Relaxed crystal structures

LaNi2Si2 (I4/mmm), relaxed in r2SCAN:
{"group": "I4/mmm", "cell": {"a": 4.038, "c": 9.952}, "sites": [["La", "2a", 0, 0, 0], ["Si", "4d", 0, 0.5, 0.25], ["Ni", "4e", 0, 0, 0.366]]}

La2Ni2Si (I4/mmm), relaxed in r2SCAN:
{"group": "I4/mmm", "cell": {"a": 3.543, "c": 16.978}, "sites": [["Si", "2a", 0, 0, 0], ["Ni", "4d", 0, 0.5, 0.25], ["La", "4e", 0, 0, 0.382]]}
